Relaxed structures from a DFT study of Zr on Al's site at the superlattice intrinsic stacking fault on (111) in Al3Sc (Pm-3m)

They can include metastable forms and reference structures, such as a clean host or a free molecule. Learned potentials proposed many of the starting structures, and made any amorphous part.

A guest at one site (Al89Sc30Zr, net moment 1.1 μB), relaxed in r2SCAN:
120
Lattice="8.6692 -5.0052 0 0 10.0104 0 -2.8897 -1.6684 23.5511" pbc="T T T"
Sc 5.776 -3.329 1.209
Al 1.44 -0.826 1.209
Al 4.33 -0.826 1.209
Al 7.22 -0.826 1.214
Al -0.004 1.674 1.212
Sc 2.886 1.675 1.21
Al 5.776 1.675 1.212
Al 1.441 4.178 1.211
Al 4.331 4.178 1.211
Al 7.221 4.179 1.21
Sc -0.004 6.681 1.209
Al 2.886 6.682 1.209
Al 7.222 -4.165 3.563
Sc 2.887 -1.661 3.557
Al 5.777 -1.662 3.566
Al 1.443 0.84 3.564
Al 4.334 0.84 3.563
Al 7.222 0.841 3.563
Sc -0.002 3.342 3.564
Al 2.888 3.343 3.566
Sc 5.778 3.342 3.563
Al 1.443 5.846 3.563
Al 4.334 5.846 3.565
Al -0.002 8.349 3.564
Al 4.336 -2.497 5.911
Al 7.223 -2.497 5.917
Sc -0.007 0.011 5.93
Al 2.889 0.004 5.911
Sc 5.785 0.009 5.928
Al 1.441 2.508 5.922
Al 4.338 2.509 5.916
Al 7.224 2.513 5.922
Al 0.002 5.011 5.917
Sc 2.889 5.006 5.929
Al 5.78 5.011 5.918
Al 1.447 7.516 5.91
Al 1.451 -0.828 8.239
Al 4.348 -0.827 8.247
Al 2.897 6.67 8.245
Sc 5.781 -3.33 8.271
Al 7.242 -0.833 8.277
Al 0.004 1.664 8.3
Sc 2.9 1.67 8.266
Al 5.789 1.689 8.277
Al 1.438 4.166 8.28
Al 4.352 4.167 8.276
Al 7.236 4.179 8.301
Sc 0.013 6.678 8.265
Sc 2.945 -1.694 10.531
Al 7.314 -4.216 10.642
Al 5.799 -1.592 10.62
Al 1.411 0.803 10.622
Al 4.394 0.787 10.618
Al 7.149 0.804 10.608
Al 2.884 3.43 10.606
Al 1.521 5.821 10.617
Al 4.285 5.794 10.621
Al 0.016 8.399 10.621
Sc 5.768 3.332 10.655
Sc 0.004 3.361 10.655
Al 2.913 -3.402 12.979
Sc 5.817 -3.352 12.957
Zr 1.547 -0.882 12.956
Al -1.315 -0.8 12.986
Al 4.408 -0.812 12.977
Al 0.042 1.552 12.986
Al 5.777 1.578 12.982
Sc 2.923 1.762 12.961
Al -1.534 4.198 12.983
Al 1.527 4.229 12.981
Al 4.271 4.245 12.982
Sc -0.058 6.61 12.961
Al 4.36 -4.17 15.333
Al 0.003 -1.658 15.322
Al 5.795 -1.683 15.337
Al -1.433 0.833 15.331
Al 1.443 0.835 15.32
Al 4.308 0.835 15.33
Al 2.882 3.34 15.348
Sc 5.764 3.335 15.325
Sc -0.003 3.357 15.326
Al -1.445 5.851 15.347
Al 1.435 5.865 15.331
Sc 2.934 -1.691 15.441
Al 5.776 -4.995 17.696
Al 1.423 -2.494 17.714
Al 4.346 -2.504 17.729
Sc -0.011 0.013 17.702
Al 2.876 0.024 17.713
Sc 5.767 0.01 17.676
Al -1.45 2.51 17.697
Al 1.442 2.511 17.688
Al 4.325 2.516 17.696
Al -0.011 5.014 17.695
Sc 2.881 5.02 17.676
Al -1.448 7.516 17.688
Al 5.771 1.676 20.047
Al -1.45 4.18 20.048
Al 1.44 4.184 20.049
Al 4.33 4.182 20.048
Al 2.885 -3.331 20.053
Sc 5.779 -3.329 20.065
Al -1.451 -0.826 20.055
Al 1.437 -0.823 20.057
Al 4.332 -0.823 20.055
Al -0.005 1.679 20.054
Sc 2.882 1.682 20.056
Sc -0.011 6.683 20.055
Al 4.33 -4.164 22.408
Al -0.005 -1.659 22.407
Sc 2.886 -1.66 22.409
Al 5.776 -1.658 22.408
Al -1.446 0.842 22.409
Al 1.44 0.844 22.408
Al 4.331 0.842 22.407
Sc -0.004 3.347 22.408
Al 2.886 3.347 22.405
Sc 5.775 3.345 22.408
Al -1.45 5.848 22.406
Al 1.441 5.848 22.405

A guest at one site (Al89Sc30Zr), relaxed in r2SCAN:
120
Lattice="8.6692 -5.0052 0 0 10.0104 0 -2.8897 -1.6684 23.5511" pbc="T T T"
Sc 5.78 -3.332 1.221
Al 1.445 -0.828 1.217
Al 4.335 -0.83 1.216
Al 7.226 -0.83 1.216
Al 0.002 1.674 1.216
Sc 2.891 1.674 1.219
Al 5.78 1.674 1.217
Al 1.445 4.176 1.217
Al 4.335 4.177 1.217
Al 7.225 4.177 1.216
Sc 0 6.679 1.22
Al 2.89 6.679 1.218
Al 7.224 -4.165 3.575
Sc 2.888 -1.662 3.569
Al 5.778 -1.66 3.573
Al 1.443 0.841 3.572
Al 4.335 0.839 3.572
Al 7.223 0.841 3.573
Sc -0.001 3.343 3.57
Al 2.886 3.344 3.574
Sc 5.778 3.342 3.569
Al 1.443 5.846 3.576
Al 4.332 5.847 3.574
Al -0.002 8.349 3.576
Al 4.328 -2.493 5.926
Al 7.222 -2.492 5.93
Sc -0.005 0.008 5.941
Al 2.886 0.006 5.926
Sc 5.777 0.007 5.938
Al 1.436 2.513 5.93
Al 4.333 2.511 5.926
Al 7.219 2.511 5.927
Al -0.004 5.011 5.931
Sc 2.886 5.013 5.941
Al 5.777 5.012 5.93
Al 1.441 7.515 5.926
Sc 5.773 -3.321 8.292
Al 1.445 -0.83 8.271
Al 4.329 -0.826 8.276
Al 7.225 -0.826 8.287
Al -0.006 1.691 8.281
Sc 2.884 1.68 8.281
Al 5.777 1.681 8.275
Al 1.428 4.178 8.284
Al 4.338 4.182 8.273
Al 7.213 4.181 8.278
Sc -0.009 6.684 8.29
Al 2.882 6.692 8.274
Al 7.294 -4.205 10.625
Sc 2.882 -1.665 10.615
Al 5.771 -1.569 10.641
Al 1.362 0.796 10.603
Al 4.403 0.803 10.58
Al 7.142 0.804 10.644
Al 2.886 3.439 10.604
Sc 5.778 3.355 10.616
Al 1.514 5.808 10.625
Al 4.263 5.805 10.616
Al 0 8.431 10.615
Sc -0.005 3.347 10.658
Sc 5.786 -3.359 12.945
Al 4.355 -0.809 12.932
Al 5.774 1.646 12.934
Sc 2.852 1.696 12.867
Sc 0.027 6.689 12.949
Al 2.905 -3.421 12.954
Al -1.359 -0.795 12.955
Al 1.399 -0.781 12.964
Al -0.002 1.593 12.98
Al -1.554 4.241 13.023
Al 1.514 4.221 12.98
Al 4.271 4.196 12.964
Al 4.352 -4.174 15.32
Al 0.015 -1.674 15.324
Sc 2.86 -1.744 15.32
Al 1.49 0.841 15.321
Zr 4.4 0.801 15.252
Al -1.427 0.855 15.325
Sc 0.008 3.335 15.319
Al 2.91 3.302 15.323
Sc 5.835 3.406 15.32
Al 1.439 5.818 15.327
Al 5.786 -1.715 15.354
Al -1.398 5.864 15.352
Al 5.784 -5.001 17.7
Al 1.448 -2.5 17.701
Al 4.342 -2.492 17.691
Sc -0.004 -0.008 17.678
Al 2.914 0.014 17.665
Al -1.422 2.489 17.691
Al 1.47 2.493 17.676
Al 4.341 2.483 17.665
Al 0.029 5 17.691
Sc 2.901 5.021 17.677
Al -1.446 7.505 17.693
Sc 5.84 -0.028 17.755
Al 1.453 -0.829 20.044
Al 4.34 4.172 20.044
Al 2.892 -3.336 20.056
Sc 5.782 -3.333 20.052
Al -1.44 -0.827 20.056
Al 4.331 -0.827 20.062
Al 0.007 1.668 20.052
Sc 2.891 1.675 20.063
Al 5.778 1.677 20.062
Al -1.427 4.167 20.073
Al 1.455 4.175 20.053
Sc 0.003 6.679 20.053
Al 4.339 -4.164 22.411
Al 0.002 -1.662 22.409
Sc 2.89 -1.662 22.411
Al 5.783 -1.666 22.413
Al -1.44 0.838 22.41
Al 1.447 0.838 22.413
Al 4.335 0.842 22.415
Sc 0.006 3.341 22.415
Al 2.893 3.344 22.412
Sc 5.781 3.345 22.411
Al -1.439 5.846 22.415
Al 1.45 5.843 22.409

A guest at one site (Al89Sc30Zr), relaxed in r2SCAN:
120
Lattice="8.6692 -5.0052 0 0 10.0104 0 -2.8897 -1.6684 23.5511" pbc="T T T"
Sc 5.774 -3.326 1.222
Al 1.444 -0.829 1.219
Al 4.332 -0.824 1.22
Al 7.224 -0.827 1.221
Al -0.005 1.674 1.221
Sc 2.883 1.676 1.222
Al 5.778 1.674 1.223
Al 1.44 4.178 1.224
Al 4.329 4.18 1.227
Al 7.225 4.179 1.223
Sc -0.001 6.68 1.227
Al 2.887 6.683 1.225
Al 7.225 -4.166 3.58
Sc 2.89 -1.662 3.579
Al 5.78 -1.66 3.577
Al 1.444 0.839 3.577
Al 4.335 0.839 3.579
Al 7.223 0.84 3.578
Sc 0 3.343 3.579
Al 2.889 3.345 3.579
Sc 5.779 3.343 3.576
Al 1.445 5.845 3.581
Al 4.333 5.845 3.578
Al 0 8.351 3.58
Al 4.335 -2.497 5.933
Al 7.229 -2.496 5.934
Sc 0.002 0.005 5.947
Al 2.893 0.003 5.934
Sc 5.783 0.003 5.947
Al 1.446 2.509 5.934
Al 4.338 2.509 5.933
Al 7.223 2.51 5.935
Al 0.001 5.007 5.936
Sc 2.892 5.01 5.947
Al 5.781 5.005 5.935
Al 1.45 7.515 5.935
Sc 5.786 -3.332 8.289
Al 1.455 -0.834 8.283
Al 4.332 -0.832 8.285
Al 7.238 -0.835 8.287
Al 0.006 1.679 8.286
Sc 2.895 1.673 8.29
Al 5.784 1.681 8.283
Al 1.444 4.17 8.289
Al 4.348 4.173 8.283
Al 7.222 4.168 8.285
Sc 0.006 6.677 8.29
Al 2.897 6.686 8.285
Al 7.301 -4.215 10.623
Sc 2.896 -1.662 10.645
Al 5.786 -1.585 10.624
Al 1.378 0.791 10.622
Al 4.416 0.793 10.615
Al 7.16 0.796 10.625
Sc 5.784 3.338 10.643
Al 2.899 3.428 10.622
Al 1.527 5.803 10.624
Al 4.276 5.805 10.619
Al 0.005 8.421 10.619
Sc 0.009 3.339 10.651
Sc 5.797 -3.334 12.95
Sc 2.906 1.666 12.921
Sc 0.011 6.666 12.949
Al 2.905 -3.418 12.961
Al -1.362 -0.797 12.959
Al 1.379 -0.794 12.97
Al 4.412 -0.792 12.969
Al 0.016 1.576 12.959
Al 5.788 1.589 12.97
Al -1.523 4.223 12.955
Al 1.538 4.212 12.957
Al 4.274 4.218 12.969
Sc -0.039 3.364 15.227
Al 4.352 -4.167 15.296
Al 0.01 -1.676 15.297
Sc 2.894 -1.69 15.3
Al 5.768 -1.666 15.318
Al -1.431 0.846 15.315
Al 1.452 0.844 15.312
Al 4.31 0.852 15.326
Al 2.89 3.333 15.313
Sc 5.804 3.349 15.3
Al 1.445 5.83 15.317
Al -1.447 5.857 15.317
Al 5.783 -4.998 17.675
Al 1.445 -2.5 17.675
Al 4.351 -2.478 17.678
Sc -0.04 -0.07 17.659
Al 2.886 -0.001 17.68
Sc 5.779 0.006 17.666
Al -1.438 2.502 17.674
Zr 1.452 2.505 17.68
Al 4.339 2.516 17.681
Al 0.009 5.009 17.673
Sc 2.936 5.084 17.66
Al -1.452 7.49 17.677
Al 1.44 -0.81 20.041
Al 4.348 -0.84 20.044
Al 0.001 1.671 20.043
Al 5.797 1.668 20.043
Al -1.422 4.165 20.029
Al 1.449 4.177 20.044
Al 4.316 4.172 20.042
Al 2.883 -3.329 20.057
Sc 5.76 -3.34 20.055
Al -1.451 -0.823 20.056
Sc 2.938 1.647 20.123
Sc -0.001 6.702 20.054
Al 4.329 -4.159 22.417
Al -0.008 -1.658 22.416
Sc 2.885 -1.655 22.406
Al 5.777 -1.66 22.411
Al -1.446 0.842 22.405
Al 1.431 0.846 22.426
Al 4.346 0.836 22.434
Sc 5.773 3.347 22.406
Sc -0.01 3.35 22.427
Al 2.879 3.353 22.425
Al -1.447 5.849 22.413
Al 1.445 5.846 22.405

A guest at one site (Al89Sc30Zr), relaxed in r2SCAN:
120
Lattice="8.6692 -5.0052 0 0 10.0104 0 -2.8897 -1.6684 23.5511" pbc="T T T"
Sc 5.771 -3.325 1.221
Al 1.442 -0.826 1.219
Al 4.319 -0.824 1.236
Al 7.233 -0.834 1.244
Al -0.005 1.675 1.222
Sc 2.879 1.681 1.238
Al 5.768 1.684 1.237
Al 1.44 4.179 1.222
Al 4.332 4.177 1.218
Al 7.217 4.181 1.227
Sc -0.01 6.681 1.22
Al 2.881 6.682 1.229
Al 7.224 -4.166 3.582
Sc 2.882 -1.661 3.581
Al 5.777 -1.661 3.586
Al 1.438 0.841 3.584
Al 4.33 0.843 3.59
Al 7.223 0.842 3.586
Sc -0.002 3.342 3.585
Al 2.886 3.347 3.586
Sc 5.773 3.347 3.581
Al 1.443 5.844 3.583
Al 4.33 5.848 3.582
Al -0.006 8.35 3.582
Al 4.332 -2.495 5.941
Al 7.225 -2.495 5.939
Al 2.888 0.006 5.94
Al 1.441 2.51 5.941
Al 4.336 2.511 5.939
Al 7.222 2.51 5.941
Al -0.001 5.009 5.94
Al 5.779 5.01 5.937
Al 1.444 7.513 5.937
Sc -0.001 0.005 5.953
Sc 5.778 0.006 5.955
Sc 2.889 5.011 5.956
Sc 5.783 -3.331 8.295
Al 1.455 -0.832 8.288
Al 4.331 -0.833 8.29
Al 7.233 -0.831 8.29
Al 0.002 1.681 8.289
Sc 2.894 1.675 8.296
Al 5.783 1.682 8.29
Al 1.44 4.173 8.291
Al 4.344 4.173 8.289
Al 7.22 4.173 8.29
Sc 0.004 6.679 8.297
Al 2.894 6.687 8.288
Al 7.301 -4.209 10.622
Sc 2.897 -1.666 10.647
Al 5.784 -1.579 10.624
Al 1.38 0.796 10.625
Al 4.413 0.797 10.626
Al 7.158 0.797 10.628
Sc 0.006 3.341 10.648
Sc 5.786 3.343 10.648
Al 2.894 3.424 10.627
Al 1.522 5.8 10.624
Al 4.267 5.802 10.625
Al 0.005 8.429 10.624
Sc 5.785 -3.335 12.938
Sc 2.901 1.671 12.945
Sc 0.009 6.673 12.945
Al 2.898 -3.42 12.967
Al -1.367 -0.791 12.965
Al 1.384 -0.791 12.963
Al 4.415 -0.789 12.966
Al 0.008 1.588 12.966
Al 5.79 1.591 12.972
Al -1.507 4.214 12.971
Al 1.522 4.211 12.971
Al 4.273 4.214 12.971
Al 4.35 -4.167 15.308
Al 0.016 -1.682 15.298
Sc 2.903 -1.672 15.287
Al 5.788 -1.676 15.31
Al -1.453 0.843 15.286
Al 1.47 0.835 15.295
Al 4.333 0.838 15.315
Sc 0.013 3.332 15.309
Al 2.903 3.327 15.307
Sc 5.795 3.334 15.308
Al -1.423 5.842 15.305
Al 1.444 5.846 15.315
Sc -0.041 0.032 17.581
Sc 5.807 0.014 17.65
Al 5.77 -4.992 17.669
Al 1.445 -2.502 17.671
Al 4.317 -2.487 17.684
Al 2.896 0.01 17.669
Al -1.455 2.514 17.671
Al 1.456 2.488 17.672
Al 4.346 2.501 17.659
Al 0.013 5.007 17.657
Sc 2.897 4.986 17.65
Al -1.419 7.517 17.672
Al 2.886 -3.338 20.041
Sc 5.783 -3.331 20.042
Al -1.438 -0.836 20.035
Zr 1.45 -0.831 20.034
Al 4.338 -0.82 20.042
Al 0.01 1.674 20.034
Sc 2.937 1.748 20.042
Al 5.783 1.67 20.038
Al -1.456 4.156 20.038
Al 1.45 4.177 20.039
Al 4.349 4.199 20.036
Sc -0.039 6.603 20.044
Al 4.348 -4.174 22.408
Al 0.001 -1.664 22.405
Al 5.795 -1.668 22.408
Al -1.423 0.828 22.395
Al 1.449 0.839 22.404
Al 4.32 0.835 22.407
Al 2.884 3.348 22.421
Sc 5.761 3.333 22.412
Sc 0 3.366 22.413
Al -1.453 5.849 22.422
Al 1.443 5.862 22.408
Sc 2.935 -1.688 22.482

A guest at one site (Al89Sc30Zr), relaxed in r2SCAN:
120
Lattice="8.6692 -5.0052 0 0 10.0104 0 -2.8897 -1.6684 23.5511" pbc="T T T"
Sc 5.779 -3.308 1.225
Al 1.43 -0.834 1.218
Al 4.329 -0.825 1.233
Al 7.222 -0.813 1.218
Al -0.006 1.676 1.233
Sc 2.871 1.663 1.225
Al 5.783 1.674 1.217
Al 1.46 4.165 1.218
Al 4.358 4.164 1.205
Al 7.226 4.173 1.214
Al 2.908 6.673 1.219
Sc 0.049 6.649 1.294
Al 7.224 -4.166 3.58
Sc 2.882 -1.659 3.579
Al 5.772 -1.657 3.59
Al 1.438 0.844 3.589
Al 4.335 0.841 3.581
Al 7.21 0.845 3.597
Sc -0.007 3.348 3.578
Al 2.886 3.346 3.584
Sc 5.769 3.35 3.599
Al 1.456 5.839 3.607
Al 4.332 5.848 3.585
Al -0.011 8.36 3.598
Al 4.332 -2.496 5.943
Al 7.225 -2.492 5.943
Al 2.885 0.004 5.944
Al 1.442 2.511 5.943
Al 4.332 2.511 5.946
Al 0 5.008 5.946
Al 5.777 5.011 5.949
Al 1.449 7.518 5.946
Sc -0.005 0.01 5.957
Sc 5.774 0.008 5.958
Al 7.217 2.513 5.95
Sc 2.89 5.011 5.962
Sc 5.782 -3.329 8.305
Al 1.453 -0.832 8.294
Al 4.327 -0.834 8.295
Al 7.233 -0.831 8.294
Al 0.002 1.684 8.292
Sc 2.892 1.674 8.305
Al 5.781 1.684 8.295
Al 1.439 4.173 8.296
Al 4.343 4.175 8.296
Al 7.217 4.175 8.296
Sc 0.002 6.681 8.302
Al 2.891 6.689 8.294
Al 7.301 -4.209 10.63
Al 5.783 -1.579 10.63
Al 1.376 0.798 10.632
Al 4.41 0.796 10.63
Al 7.155 0.797 10.631
Al 2.891 3.426 10.631
Al 1.519 5.803 10.632
Al 4.263 5.803 10.631
Al 0.002 8.43 10.631
Sc 2.893 -1.664 10.654
Sc 0.004 3.341 10.653
Sc 5.783 3.341 10.657
Sc 5.783 -3.334 12.946
Sc 2.894 1.672 12.948
Sc 0.003 6.678 12.947
Al 2.894 -3.415 12.977
Al -1.369 -0.789 12.975
Al 1.379 -0.789 12.974
Al 4.411 -0.793 12.973
Al 0.006 1.589 12.975
Al 5.785 1.588 12.974
Al -1.511 4.214 12.973
Al 1.52 4.216 12.974
Al 4.267 4.216 12.975
Al 4.348 -4.167 15.31
Al 0.008 -1.674 15.313
Sc 2.898 -1.671 15.306
Al 5.785 -1.677 15.309
Al -1.447 0.841 15.313
Al 1.456 0.839 15.307
Al 4.337 0.838 15.305
Sc 0.002 3.339 15.302
Al 2.894 3.333 15.31
Sc 5.789 3.338 15.304
Al -1.43 5.847 15.308
Al 1.442 5.845 15.313
Sc 5.794 -0.003 17.636
Al 1.443 2.511 17.644
Al 5.791 -5.003 17.661
Al 1.454 -2.504 17.662
Al 4.342 -2.5 17.67
Sc 0.013 0.001 17.656
Al 2.905 -0.006 17.652
Al -1.44 2.502 17.666
Al 4.353 2.502 17.652
Al 0.008 5.01 17.666
Sc 2.901 5.004 17.656
Al -1.439 7.509 17.67
Sc 5.785 -3.355 20.028
Al 2.902 -3.337 20.015
Al -1.432 -0.833 20.016
Al 1.464 -0.823 20.031
Al 4.333 -0.83 20.031
Al -0.011 1.676 20.03
Sc 2.847 1.701 19.958
Al 5.782 1.678 20.029
Al -1.467 4.19 20.046
Al 1.438 4.187 20.032
Al 4.341 4.16 20.031
Sc 0.024 6.689 20.027
Al 4.338 -4.166 22.401
Al 0.004 -1.663 22.399
Sc 2.853 -1.737 22.4
Al 5.777 -1.671 22.405
Al 1.452 0.833 22.398
Zr 4.341 0.837 22.396
Al -1.428 0.858 22.399
Sc 0.004 3.342 22.4
Al 2.9 3.344 22.398
Sc 5.826 3.415 22.399
Al 1.437 5.824 22.399
Al -1.439 5.854 22.406
